Relaxed crystal structures

Cu2GeTe2Se (Cmc21), relaxed in HSE06+D3:
{"group": "Cmc2_1", "cell": {"a": 12.302, "b": 6.997, "c": 6.683}, "sites": [["Cu", "8b", 0.1562, 0.1752, 0], ["Ge", "4a", 0, 0.3402, 0.4988], ["Te", "8b", 0.1685, 0.1685, 0.3776], ["Se", "4a", 0, 0.3352, 0.8713]]}

Ag2SnTe2Se (Cmc21), relaxed in HSE06+D3:
{"group": "Cmc2_1", "cell": {"a": 13.298, "b": 7.559, "c": 7.158}, "sites": [["Ag", "8b", 0.154, 0.1667, 0], ["Sn", "4a", 0, 0.3395, 0.4912], ["Te", "8b", 0.1688, 0.1763, 0.3797], ["Se", "4a", 0, 0.3408, 0.8596]]}

Ag2GeTe3 (Cmc21), relaxed in HSE06+D3:
{"group": "Cmc2_1", "cell": {"a": 13.077, "b": 7.591, "c": 7.187}, "sites": [["Ag", "8b", 0.1602, 0.157, 0], ["Ge", "4a", 0, 0.339, 0.4736], ["Te", "8b", 0.1627, 0.1837, 0.3777], ["Te", "4a", 0, 0.3399, 0.8444]]}
